Relaxed surfaces of FePtAl2 (P4/mmm)

Miller indices refer to the conventional cell with roughly a = 4.2 Å, c = 3.0 Å. A slab's termination, or an adsorbate's site, needn't be the most stable one. Unless it was free, the lattice is the bulk crystal's, which may come from another functional.

A (111) slab (8 Al, 4 Fe and 4 Pt atoms), relaxed in r2SCAN:
16
Lattice="5.1873 0 0 -1.8341 4.8523 0 0 0 20.6147" pbc="T T F"
Al 2.459 0.024 7.058
Pt 1.593 2.484 7.116
Al 4.2 2.544 7.058
Fe 5.062 0.087 7.194
Pt 3.548 1.133 9.211
Al 0.96 1.195 9.27
Al 2.575 3.532 9.27
Fe -0.025 3.602 9.251
Al -0.74 2.37 11.345
Al 0.875 4.706 11.345
Fe 1.86 2.3 11.365
Pt -1.713 4.769 11.404
Fe 3.794 0.963 13.422
Pt 0.241 3.418 13.499
Al 1.209 1.026 13.558
Al 2.821 3.358 13.558

A (111) slab with C added as an adsorbate (24 Al, 1 C, 12 Fe and 12 Pt atoms, net moment 0.2 μB), relaxed in r2SCAN with the first 24 atoms held:
49
Lattice="-7.0214 4.8523 0 -1.5192 -9.7045 0 0 0 20.6147" pbc="T T F"
Al -2.506 -7.161 5.808
Al -6.081 -4.828 5.808
Al -0.894 -4.828 5.808
Al -4.34 -2.309 5.808
Al -2.728 0.024 5.808
Al -6.174 2.544 5.808
Fe -3.479 -4.766 5.944
Pt -6.947 -2.369 5.866
Pt -1.76 -2.369 5.866
Fe -5.313 0.087 5.944
Fe -0.125 0.087 5.944
Pt -3.594 2.484 5.866
Al -4.132 -6.172 8.02
Fe -1.544 -6.103 8.001
Al -7.581 -3.657 8.02
Pt -4.993 -3.719 7.961
Al -2.394 -3.657 8.02
Al -5.966 -1.32 8.02
Fe -3.378 -1.25 8.001
Al -0.779 -1.32 8.02
Pt -6.827 1.133 7.961
Pt -1.639 1.133 7.961
Al -4.228 1.195 8.02
Fe -5.212 3.602 8.001
Fe -4.834 -7.399 10.112
Al -2.264 -7.337 10.091
Al -5.831 -4.992 10.091
Pt -3.221 -4.911 10.127
Fe -6.682 -2.567 10.112
Al -4.119 -2.477 10.119
Al -7.66 -0.169 10.111
Pt -5.082 -0.073 10.098
Al -2.492 -0.123 10.119
Al -5.904 2.373 10.111
Pt -6.92 4.749 10.127
Fe -1.501 -2.548 10.321
Fe -6.812 1.123 12.132
Fe -2.945 -8.637 12.188
Pt -6.411 -6.287 12.238
Pt -1.259 -6.337 12.238
Fe -4.856 -3.896 12.188
Al -5.715 -1.407 12.245
Al -4.058 0.991 12.245
Al -3.904 -6.337 12.331
Al -7.346 -3.812 12.331
C -1.326 -2.668 12.276
Pt -3.135 -1.418 12.304
Al -2.465 -4.18 12.62
Al -0.315 -1.068 12.62

A (111) slab with C added as an adsorbate (24 Al, 1 C, 12 Fe and 12 Pt atoms, net moment 0.7 μB), relaxed in r2SCAN with the first 24 atoms held:
49
Lattice="-7.0214 4.8523 0 -1.5192 -9.7045 0 0 0 20.6147" pbc="T T F"
Al -2.506 -7.161 5.808
Al -6.081 -4.828 5.808
Al -0.894 -4.828 5.808
Al -4.34 -2.309 5.808
Al -2.728 0.024 5.808
Al -6.174 2.544 5.808
Fe -3.479 -4.766 5.944
Pt -6.947 -2.369 5.866
Pt -1.76 -2.369 5.866
Fe -5.313 0.087 5.944
Fe -0.125 0.087 5.944
Pt -3.594 2.484 5.866
Al -4.132 -6.172 8.02
Fe -1.544 -6.103 8.001
Al -7.581 -3.657 8.02
Pt -4.993 -3.719 7.961
Al -2.394 -3.657 8.02
Al -5.966 -1.32 8.02
Fe -3.378 -1.25 8.001
Al -0.779 -1.32 8.02
Pt -6.827 1.133 7.961
Pt -1.639 1.133 7.961
Al -4.228 1.195 8.02
Fe -5.212 3.602 8.001
Fe -4.849 -7.39 10.113
Al -2.249 -7.315 10.09
Al -5.846 -5.012 10.059
Pt -3.248 -4.918 10.144
Fe -6.664 -2.559 10.13
Al -4.087 -2.487 10.147
Fe -1.509 -2.524 10.149
Al -7.686 -0.133 10.07
Al -2.488 -0.113 10.063
Al -5.939 2.364 10.088
Pt -6.913 4.774 10.131
Pt -5.08 -0.1 10.173
Fe -2.951 -8.583 12.154
Pt -6.494 -6.257 12.232
Pt -1.295 -6.229 12.243
Fe -4.995 -3.994 12.174
Fe -6.686 0.963 12.184
Al -3.906 -6.264 12.329
Al -7.464 -3.811 12.325
Al -2.292 -3.807 12.304
Al -5.746 -1.46 12.311
Al -0.45 -1.447 12.335
Al -4.101 1.127 12.313
Pt -2.858 -1.031 12.394
C -4.022 -2.627 12.662

A (111) slab (24 Al, 12 Fe and 12 Pt atoms, net moment 0.1 μB), relaxed in r2SCAN with the first 24 atoms held:
48
Lattice="-7.0214 4.8523 0 -1.5192 -9.7045 0 0 0 20.6147" pbc="T T F"
Al -2.506 -7.161 5.808
Al -6.081 -4.828 5.808
Al -0.894 -4.828 5.808
Al -4.34 -2.309 5.808
Al -2.728 0.024 5.808
Al -6.174 2.544 5.808
Fe -3.479 -4.766 5.944
Pt -6.947 -2.369 5.866
Pt -1.76 -2.369 5.866
Fe -5.313 0.087 5.944
Fe -0.125 0.087 5.944
Pt -3.594 2.484 5.866
Al -4.132 -6.172 8.02
Fe -1.544 -6.103 8.001
Al -7.581 -3.657 8.02
Pt -4.993 -3.719 7.961
Al -2.394 -3.657 8.02
Al -5.966 -1.32 8.02
Fe -3.378 -1.25 8.001
Al -0.779 -1.32 8.02
Pt -6.827 1.133 7.961
Pt -1.639 1.133 7.961
Al -4.228 1.195 8.02
Fe -5.212 3.602 8.001
Al -2.265 -7.328 10.092
Al -5.84 -4.995 10.092
Fe -6.687 -2.55 10.107
Al -4.098 -2.478 10.09
Fe -1.499 -2.549 10.105
Al -7.673 -0.141 10.09
Al -2.485 -0.143 10.09
Fe -3.333 2.304 10.107
Al -5.934 2.375 10.09
Pt -8.429 -4.928 10.156
Pt -3.243 -4.93 10.156
Pt -5.075 -0.078 10.158
Pt -1.297 -6.268 12.242
Fe -4.764 -3.876 12.176
Pt -3.136 -1.418 12.242
Fe -6.601 0.977 12.179
Fe -1.413 0.974 12.176
Pt -4.97 3.43 12.242
Al -3.908 -6.334 12.307
Al -7.351 -3.81 12.307
Al -2.163 -3.805 12.297
Al -5.744 -1.489 12.3
Al -0.559 -1.483 12.297
Al -3.992 1.047 12.3

A (111) slab with O added as an adsorbate (24 Al, 12 Fe, 1 O and 12 Pt atoms, net moment 0.1 μB), relaxed in r2SCAN with the first 24 atoms held:
49
Lattice="-7.0214 4.8523 0 -1.5192 -9.7045 0 0 0 20.6147" pbc="T T F"
Al -2.506 -7.161 5.808
Al -6.081 -4.828 5.808
Al -0.894 -4.828 5.808
Al -4.34 -2.309 5.808
Al -2.728 0.024 5.808
Al -6.174 2.544 5.808
Fe -3.479 -4.766 5.944
Pt -6.947 -2.369 5.866
Pt -1.76 -2.369 5.866
Fe -5.313 0.087 5.944
Fe -0.125 0.087 5.944
Pt -3.594 2.484 5.866
Al -4.132 -6.172 8.02
Fe -1.544 -6.103 8.001
Al -7.581 -3.657 8.02
Pt -4.993 -3.719 7.961
Al -2.394 -3.657 8.02
Al -5.966 -1.32 8.02
Fe -3.378 -1.25 8.001
Al -0.779 -1.32 8.02
Pt -6.827 1.133 7.961
Pt -1.639 1.133 7.961
Al -4.228 1.195 8.02
Fe -5.212 3.602 8.001
Al -2.275 -7.325 10.065
Al -5.838 -4.978 10.109
Pt -3.257 -4.919 10.149
Al -4.114 -2.483 10.109
Al -7.681 -0.134 10.065
Al -2.495 -0.122 10.07
Pt -5.09 -0.047 10.106
Al -5.955 2.377 10.07
Pt -6.943 4.778 10.106
Fe -4.863 -7.374 10.186
Fe -6.686 -2.549 10.157
Fe -1.528 -2.548 10.186
Fe -3.26 -8.49 12.183
Pt -1.405 -6.199 12.172
Pt -3.273 -1.251 12.195
Fe -6.939 1.199 12.183
Pt -5.174 3.504 12.195
Al -7.688 -3.754 12.292
Fe -5.148 -3.612 12.262
Al -5.913 -1.186 12.292
Al -4.09 -6.094 12.404
Al -2.452 -3.724 12.404
Al -0.749 -1.233 12.351
Al -4.298 1.137 12.351
O -3.835 -4.519 13.3

A (111) slab with O added as an adsorbate (24 Al, 12 Fe, 1 O and 12 Pt atoms, net moment 0.2 μB), relaxed in r2SCAN with the first 24 atoms held:
49
Lattice="-7.0214 4.8523 0 -1.5192 -9.7045 0 0 0 20.6147" pbc="T T F"
Al -2.506 -7.161 5.808
Al -6.081 -4.828 5.808
Al -0.894 -4.828 5.808
Al -4.34 -2.309 5.808
Al -2.728 0.024 5.808
Al -6.174 2.544 5.808
Fe -3.479 -4.766 5.944
Pt -6.947 -2.369 5.866
Pt -1.76 -2.369 5.866
Fe -5.313 0.087 5.944
Fe -0.125 0.087 5.944
Pt -3.594 2.484 5.866
Al -4.132 -6.172 8.02
Fe -1.544 -6.103 8.001
Al -7.581 -3.657 8.02
Pt -4.993 -3.719 7.961
Al -2.394 -3.657 8.02
Al -5.966 -1.32 8.02
Fe -3.378 -1.25 8.001
Al -0.779 -1.32 8.02
Pt -6.827 1.133 7.961
Pt -1.639 1.133 7.961
Al -4.228 1.195 8.02
Fe -5.212 3.602 8.001
Al -2.256 -7.355 10.065
Al -5.794 -5.01 10.118
Fe -1.458 -2.551 10.122
Al -4.069 -2.513 10.118
Al -7.645 -0.141 10.065
Al -2.433 -0.141 10.072
Al -5.916 2.326 10.072
Fe -3.317 2.266 10.122
Pt -8.355 -4.948 10.195
Pt -3.215 -4.947 10.169
Fe -6.678 -2.555 10.173
Pt -5.033 -0.14 10.195
Fe -2.827 -8.771 12.173
Pt -1.232 -6.318 12.184
Fe -4.62 -3.977 12.248
Pt -3.014 -1.421 12.203
Fe -6.523 0.894 12.172
Pt -4.924 3.322 12.203
Al -3.826 -6.422 12.293
Al -2.052 -3.855 12.293
Al -0.457 -1.523 12.367
Al -3.924 0.967 12.367
Al -7.285 -3.878 12.545
Al -5.654 -1.519 12.544
O -5.851 -3.126 13.405

A (111) slab (24 Al, 12 Fe and 12 Pt atoms, net moment 0.3 μB), relaxed in r2SCAN with the first 24 atoms held:
48
Lattice="-7.0214 4.8523 0 -1.5192 -9.7045 0 0 0 20.6147" pbc="T T F"
Al -2.506 -7.161 5.808
Al -6.081 -4.828 5.808
Al -0.894 -4.828 5.808
Al -4.34 -2.309 5.808
Al -2.728 0.024 5.808
Al -6.174 2.544 5.808
Fe -3.479 -4.766 5.944
Pt -6.947 -2.369 5.866
Pt -1.76 -2.369 5.866
Fe -5.313 0.087 5.944
Fe -0.125 0.087 5.944
Pt -3.594 2.484 5.866
Al -4.132 -6.172 8.02
Fe -1.544 -6.103 8.001
Al -7.581 -3.657 8.02
Pt -4.993 -3.719 7.961
Al -2.394 -3.657 8.02
Al -5.966 -1.32 8.02
Fe -3.378 -1.25 8.001
Al -0.779 -1.32 8.02
Pt -6.827 1.133 7.961
Pt -1.639 1.133 7.961
Al -4.228 1.195 8.02
Fe -5.212 3.602 8.001
Al -2.269 -7.318 10.086
Al -5.851 -4.993 10.087
Pt -3.267 -4.912 10.11
Fe -6.692 -2.545 10.147
Al -4.105 -2.466 10.087
Fe -1.505 -2.546 10.145
Al -7.685 -0.142 10.086
Pt -5.1 -0.059 10.108
Al -2.497 -0.144 10.089
Fe -3.338 2.308 10.145
Al -5.935 2.387 10.089
Pt -6.936 4.792 10.108
Pt -1.432 -6.18 12.23
Fe -5.057 -3.675 12.189
Pt -3.271 -1.325 12.231
Fe -6.892 1.181 12.18
Fe -1.708 1.177 12.18
Pt -5.104 3.528 12.231
Al -4.064 -6.109 12.299
Al -7.62 -3.745 12.295
Al -2.428 -3.743 12.299
Al -5.898 -1.252 12.295
Al -0.714 -1.254 12.301
Al -4.267 1.111 12.301
